Relaxed structures from a DFT study of CH3N(CH3)CCH2 adsorbed on Al/Ni-terminated NiAl(110)

They can include metastable forms and reference structures, such as a clean host or a free molecule. Learned potentials proposed many of the starting structures, and made any amorphous part.

A slab (Al32C4H8NNi32), relaxed in rev-vdW-DF2 with the first 32 atoms held:
77
Lattice="9.9787 0 0 -3.3262 9.408 0 0 0 25" pbc="T T F"
Ni 0 0 6
Al 2.495 0 6
Ni 4.989 0 6
Al 7.484 0 6
Al -0.832 2.352 6
Ni 1.663 2.352 6
Al 4.158 2.352 6
Ni 6.652 2.352 6
Ni -1.663 4.704 6
Al 0.832 4.704 6
Ni 3.326 4.704 6
Al 5.821 4.704 6
Al -2.495 7.056 6
Ni 0 7.056 6
Al 2.495 7.056 6
Ni 4.989 7.056 6
Al 0.832 1.176 8.037
Ni 3.326 1.176 8.037
Al 5.821 1.176 8.037
Ni 8.316 1.176 8.037
Ni 0 3.528 8.037
Al 2.495 3.528 8.037
Ni 4.989 3.528 8.037
Al 7.484 3.528 8.037
Al -0.832 5.88 8.037
Ni 1.663 5.88 8.037
Al 4.158 5.88 8.037
Ni 6.653 5.88 8.037
Ni -1.663 8.232 8.037
Al 0.832 8.232 8.037
Ni 3.326 8.232 8.037
Al 5.821 8.232 8.037
Ni 0.012 -0.001 10.03
Al 2.498 0.003 10.045
Ni 4.999 0.009 10.009
Al 7.493 0.008 10.033
Al 4.147 2.349 10.038
Ni 6.653 2.346 10.015
Al 9.131 2.326 10.013
Al 5.818 4.712 10.042
Ni 8.313 4.691 10.01
Al -2.49 7.065 10.037
Ni 4.987 7.065 10.045
Ni 1.656 2.37 10.067
Al 0.844 4.708 10.086
Ni 3.317 4.704 10.147
Ni 0.022 7.046 10.069
Al 2.494 7.039 10.104
Ni -0.1 3.437 11.902
Ni 5.011 3.494 11.91
Ni 3.361 8.307 11.949
Ni 3.322 1.178 11.973
Ni 8.309 1.177 11.975
Ni 6.658 5.902 11.956
Ni -1.666 8.251 11.972
Al -0.901 5.888 12.089
Ni 1.543 5.927 12.114
Al 0.835 8.288 12.12
Al 0.826 1.171 12.177
Al 5.819 1.186 12.158
Al 7.458 3.535 12.151
Al 4.202 5.908 12.222
Al 5.833 8.249 12.162
Al 2.499 3.485 12.275
C 2.352 4.926 13.722
H 0.265 4.775 14.201
C 1.126 5.449 14.164
N 3.622 5.554 14.185
H 4.566 3.659 14.343
H 2.92 7.54 14.445
C 4.436 4.571 14.944
H 1.063 6.292 14.859
C 3.491 6.781 15
H 5.424 5.008 15.145
H 4.498 7.178 15.188
H 3.926 4.318 15.889
H 3 6.558 15.962

A slab (Al32C4H8NNi32), relaxed in rev-vdW-DF2 with the first 32 atoms held:
77
Lattice="9.9787 0 0 -3.3262 9.408 0 0 0 25" pbc="T T F"
Ni 0 0 6
Al 2.495 0 6
Ni 4.989 0 6
Al 7.484 0 6
Al -0.832 2.352 6
Ni 1.663 2.352 6
Al 4.158 2.352 6
Ni 6.652 2.352 6
Ni -1.663 4.704 6
Al 0.832 4.704 6
Ni 3.326 4.704 6
Al 5.821 4.704 6
Al -2.495 7.056 6
Ni 0 7.056 6
Al 2.495 7.056 6
Ni 4.989 7.056 6
Al 0.832 1.176 8.037
Ni 3.326 1.176 8.037
Al 5.821 1.176 8.037
Ni 8.316 1.176 8.037
Ni 0 3.528 8.037
Al 2.495 3.528 8.037
Ni 4.989 3.528 8.037
Al 7.484 3.528 8.037
Al -0.832 5.88 8.037
Ni 1.663 5.88 8.037
Al 4.158 5.88 8.037
Ni 6.653 5.88 8.037
Ni -1.663 8.232 8.037
Al 0.832 8.232 8.037
Ni 3.326 8.232 8.037
Al 5.821 8.232 8.037
Al 2.489 0.002 10.03
Ni 6.661 2.346 10.046
Ni 1.656 2.354 10.018
Al 4.137 2.357 10.036
Ni -1.655 4.706 10.017
Al 0.83 4.705 10.048
Ni 3.319 4.703 10.015
Al 5.818 4.706 10.02
Ni 0.013 7.057 10.027
Ni 1.672 9.383 10.034
Al 7.48 0.006 10.079
Al 9.135 2.336 10.095
Al -2.477 7.054 10.056
Al 2.512 7.071 10.098
Ni 5.006 7.095 10.082
Ni 6.603 9.391 10.118
Ni 4.983 3.552 11.946
Ni 6.655 5.827 11.944
Ni 3.295 1.167 11.969
Al 5.711 1.227 12.027
Ni 0.021 3.557 11.982
Ni 1.643 5.849 11.983
Ni -1.605 8.248 11.96
Al 0.843 1.2 12.099
Al 7.495 3.547 12.119
Al 4.137 5.866 12.073
Ni 3.353 8.341 12.137
Ni 8.269 1.173 12.156
Al 2.5 3.525 12.165
Al -0.838 5.887 12.166
Al 0.849 8.222 12.165
Al 5.94 8.133 12.259
C 4.309 9.197 13.634
C 7.445 1.096 14.127
H 6.431 1.522 14.174
N 5.442 8.408 14.227
H 4.12 6.766 14.471
H 0.114 0.631 14.571
H 8.086 1.526 14.904
C 4.941 7.254 15.011
C 6.419 9.126 15.074
H 5.762 6.539 15.168
H -2.695 8.467 15.23
H 4.55 7.609 15.98
H 5.974 9.392 16.047

A slab (Al32C4H8NNi32), relaxed in rev-vdW-DF2 with the first 32 atoms held:
77
Lattice="9.9787 0 0 -3.3262 9.408 0 0 0 25" pbc="T T F"
Ni 0 0 6
Al 2.495 0 6
Ni 4.989 0 6
Al 7.484 0 6
Al -0.832 2.352 6
Ni 1.663 2.352 6
Al 4.158 2.352 6
Ni 6.652 2.352 6
Ni -1.663 4.704 6
Al 0.832 4.704 6
Ni 3.326 4.704 6
Al 5.821 4.704 6
Al -2.495 7.056 6
Ni 0 7.056 6
Al 2.495 7.056 6
Ni 4.989 7.056 6
Al 0.832 1.176 8.037
Ni 3.326 1.176 8.037
Al 5.821 1.176 8.037
Ni 8.316 1.176 8.037
Ni 0 3.528 8.037
Al 2.495 3.528 8.037
Ni 4.989 3.528 8.037
Al 7.484 3.528 8.037
Al -0.832 5.88 8.037
Ni 1.663 5.88 8.037
Al 4.158 5.88 8.037
Ni 6.653 5.88 8.037
Ni -1.663 8.232 8.037
Al 0.832 8.232 8.037
Ni 3.326 8.232 8.037
Al 5.821 8.232 8.037
Al 9.14 2.342 10.05
Ni 6.651 2.357 10.016
Ni -1.655 4.7 10.023
Al 0.842 4.714 10.037
Ni 3.341 4.706 10.043
Al 5.837 4.721 10.025
Al 7.473 7.041 10.03
Ni -0.007 7.053 10.02
Ni 4.978 7.064 10.023
Al 4.142 9.405 10.043
Al 2.49 0.015 10.098
Ni 4.951 0.028 10.08
Ni 1.65 2.342 10.099
Al 4.144 2.356 10.079
Al 2.488 7.067 10.052
Ni -3.323 9.401 10.052
Ni 0.015 3.544 11.926
Ni 5.064 3.602 11.93
Ni -1.702 8.148 11.939
Ni 8.293 1.154 11.964
Ni 1.669 5.881 11.979
Ni 6.659 5.874 11.977
Ni 3.317 8.234 11.982
Ni 3.366 1.182 12.116
Al 5.845 1.192 12.139
Al 0.825 8.21 12.136
Al 0.775 1.142 12.246
Al 7.513 3.521 12.155
Al 2.512 3.558 12.162
Al -0.823 5.86 12.159
Al 4.162 5.899 12.16
Al 5.799 8.213 12.151
C 2.715 1.867 13.826
N 1.377 1.325 14.23
H -1.189 8.754 14.337
H 4.248 3.237 14.385
C 3.264 2.825 14.624
H 0.461 3.205 14.582
C 1.54 0.037 14.949
H -0.485 1.777 15.087
C 0.523 2.215 15.056
H -2.778 9.005 15.12
H 2.798 3.187 15.546
H 2.048 0.211 15.913
H 0.914 2.304 16.082

A slab (Al32C4H8NNi32), relaxed in rev-vdW-DF2 with the first 32 atoms held:
77
Lattice="9.9787 0 0 -3.3262 9.408 0 0 0 25" pbc="T T F"
Ni 0 0 6
Al 2.495 0 6
Ni 4.989 0 6
Al 7.484 0 6
Al -0.832 2.352 6
Ni 1.663 2.352 6
Al 4.158 2.352 6
Ni 6.652 2.352 6
Ni -1.663 4.704 6
Al 0.832 4.704 6
Ni 3.326 4.704 6
Al 5.821 4.704 6
Al -2.495 7.056 6
Ni 0 7.056 6
Al 2.495 7.056 6
Ni 4.989 7.056 6
Al 0.832 1.176 8.037
Ni 3.326 1.176 8.037
Al 5.821 1.176 8.037
Ni 8.316 1.176 8.037
Ni 0 3.528 8.037
Al 2.495 3.528 8.037
Ni 4.989 3.528 8.037
Al 7.484 3.528 8.037
Al -0.832 5.88 8.037
Ni 1.663 5.88 8.037
Al 4.158 5.88 8.037
Ni 6.653 5.88 8.037
Ni -1.663 8.232 8.037
Al 0.832 8.232 8.037
Ni 3.326 8.232 8.037
Al 5.821 8.232 8.037
Ni 0.008 0.016 10.007
Al 2.493 0.002 10.038
Ni 4.979 0 10.021
Al 7.482 0.011 10.023
Ni 1.653 2.345 10.007
Al -0.834 2.361 10.037
Ni 6.628 2.365 10.046
Al 0.82 4.705 10.028
Ni 8.284 4.739 10.048
Ni -0.012 7.059 10.025
Al 4.16 2.37 10.087
Ni 3.35 4.734 10.102
Al 5.802 4.707 10.129
Ni 4.965 7.024 10.093
Al 7.457 7.049 10.091
Al 2.476 7.064 10.053
Ni 3.322 8.277 11.947
Ni 3.29 1.139 11.976
Ni 8.31 1.184 11.963
Ni 0.006 3.537 11.969
Al 7.55 3.498 12.044
Ni 1.621 5.863 11.961
Ni -1.647 8.277 11.967
Al 5.817 8.298 12.047
Al 5.81 1.135 12.126
Ni 5.021 3.426 12.146
Al 2.455 3.5 12.059
Al 0.817 1.19 12.172
Al -0.816 5.896 12.152
Ni 6.701 5.876 12.171
Al 0.835 8.223 12.168
Al 4.039 5.983 12.267
C 5.267 5.391 13.76
N 5.112 3.994 14.171
C 6.34 6.158 14.235
H 6.214 7.24 14.332
H 3.026 4.344 14.434
H 7.173 3.552 14.521
C 3.852 3.822 14.938
H 7.095 5.756 14.918
H 3.619 2.75 15.015
C 6.192 3.425 15.002
H 6.009 2.349 15.128
H 3.965 4.261 15.946
H 6.218 3.911 15.994

A slab (Al32C4H8NNi32), relaxed in rev-vdW-DF2 with the first 32 atoms held:
77
Lattice="9.9787 0 0 -3.3262 9.408 0 0 0 25" pbc="T T F"
Ni 0 0 6
Al 2.495 0 6
Ni 4.989 0 6
Al 7.484 0 6
Al -0.832 2.352 6
Ni 1.663 2.352 6
Al 4.158 2.352 6
Ni 6.652 2.352 6
Ni -1.663 4.704 6
Al 0.832 4.704 6
Ni 3.326 4.704 6
Al 5.821 4.704 6
Al -2.495 7.056 6
Ni 0 7.056 6
Al 2.495 7.056 6
Ni 4.989 7.056 6
Al 0.832 1.176 8.037
Ni 3.326 1.176 8.037
Al 5.821 1.176 8.037
Ni 8.316 1.176 8.037
Ni 0 3.528 8.037
Al 2.495 3.528 8.037
Ni 4.989 3.528 8.037
Al 7.484 3.528 8.037
Al -0.832 5.88 8.037
Ni 1.663 5.88 8.037
Al 4.158 5.88 8.037
Ni 6.653 5.88 8.037
Ni -1.663 8.232 8.037
Al 0.832 8.232 8.037
Ni 3.326 8.232 8.037
Al 5.821 8.232 8.037
Al 2.502 0.007 10.033
Ni 1.69 2.367 10.009
Al 4.178 2.351 10.047
Al 0.824 4.694 10.036
Ni 3.324 4.696 10.017
Al 5.821 4.696 10.045
Ni 8.309 4.708 10.027
Ni -0.007 7.042 10.021
Al 7.485 7.049 10.047
Ni 6.682 2.333 10.057
Al -0.818 2.353 10.067
Al 2.498 7.051 10.074
Ni 4.993 7.08 10.081
Ni 1.687 9.38 10.06
Al 4.156 9.389 10.124
Ni 6.64 9.4 10.066
Ni -1.651 8.239 11.946
Ni 3.335 1.191 11.967
Ni 8.396 1.234 12.039
Ni 4.999 3.533 11.989
Ni 0.028 3.556 11.989
Ni 1.609 5.822 11.96
Ni 6.638 5.875 11.972
Al 0.903 1.214 12.095
Al 5.787 1.198 12.113
Al 4.148 5.865 12.091
Al 0.755 8.226 12.121
Al 2.511 3.532 12.167
Al 7.497 3.546 12.16
Al -0.858 5.88 12.173
Ni 3.141 8.215 12.165
Al 5.894 8.225 12.182
H 8.092 0.898 13.768
C 3.89 8.356 13.93
C 5.08 9.208 13.866
H 1.962 6.699 14.275
H 5.816 9.193 14.685
N 3.645 7.676 15.057
C 2.543 6.735 15.206
H 2.926 5.723 15.419
H 1.892 7.053 16.036
H 5.449 7.217 16.086
C 4.511 7.774 16.239
H 4.75 8.822 16.459
H 3.983 7.343 17.098
